Relaxed structures: SrPb2O2Cl2

In SrPb2O2Cl2, every Cl atom was replaced by F, Br or I. Each began in the structure of SrPb2O2Cl2, and the atoms and the lattice relaxed within its symmetry.

SrPb2O2Cl2 (C2/m), relaxed in vdW-DF-cx (SIESTA):
{"group": "C2/m", "cell": {"a": 13.357, "b": 3.922, "c": 8.038, "beta": 126.07}, "sites": [["Cl", "4i", 0.061, 0.5, 0.8081], ["O", "4i", 0.2036, 0, 0.3278], ["Pb", "4i", 0.1729, 0, 0.5842], ["Sr", "2a", 0, 0, 0]]}

SrPb2O2F2 (C2/m), relaxed in rVV10 (our DFT code):
{"group": "C2/m", "cell": {"a": 12.78, "b": 3.684, "c": 6.58, "beta": 116.3}, "sites": [["F", "4i", 0.0187, 0.5, 0.7755], ["O", "4i", 0.206, 0, 0.2994], ["Pb", "4i", 0.1688, 0, 0.6183], ["Sr", "2a", 0, 0, 0]]}

SrPb2O2Br2 (C2/m), relaxed in rVV10 (our DFT code):
{"group": "C2/m", "cell": {"a": 13.544, "b": 4.019, "c": 8.324, "beta": 126.31}, "sites": [["Br", "4i", 0.0754, 0.5, 0.3302], ["O", "4i", 0.2022, 0, 0.0721], ["Pb", "4i", 0.1804, 0, 0.7736], ["Sr", "2a", 0, 0, 0]]}

SrPb2O2I2 (C2/m), relaxed in rVV10 (our DFT code):
{"group": "C2/m", "cell": {"a": 13.558, "b": 4.149, "c": 8.702, "beta": 124.34}, "sites": [["I", "4i", 0.0779, 0.5, 0.3421], ["O", "4i", 0.1994, 0, 0.065], ["Pb", "4i", 0.1907, 0, 0.7922], ["Sr", "2a", 0, 0, 0]]}

SrPb2O2I2 (C2/m), relaxed in vdW-DF-cx (SIESTA):
{"group": "C2/m", "cell": {"a": 13.49, "b": 4.131, "c": 8.695, "beta": 125.3}, "sites": [["I", "4i", 0.0779, 0.5, 0.3423], ["O", "4i", 0.2005, 0, 0.0672], ["Pb", "4i", 0.187, 0, 0.7899], ["Sr", "2a", 0, 0, 0]]}

SrPb2O2Br2 (C2/m), held on the lattice of SrPb2O2Cl2, relaxed in r2SCAN+rVV10 (our DFT code):
{"group": "C2/m", "cell": {"a": 13.248, "b": 3.88, "c": 8.109, "beta": 126.85}, "sites": [["Br", "4i", 0.083, 0.5, 0.8258], ["O", "4i", 0.2036, 0, 0.3327], ["Pb", "4i", 0.174, 0, 0.581], ["Sr", "2a", 0, 0, 0]]}

SrPb2O2Br2 (C2/m), held on the lattice of SrPb2O2Cl2, relaxed in rVV10 (our DFT code):
{"group": "C2/m", "cell": {"a": 13.383, "b": 3.939, "c": 8.034, "beta": 125.99}, "sites": [["Br", "4i", 0.0821, 0.5, 0.8221], ["O", "4i", 0.2019, 0, 0.3269], ["Pb", "4i", 0.1766, 0, 0.5895], ["Sr", "2a", 0, 0, 0]]}
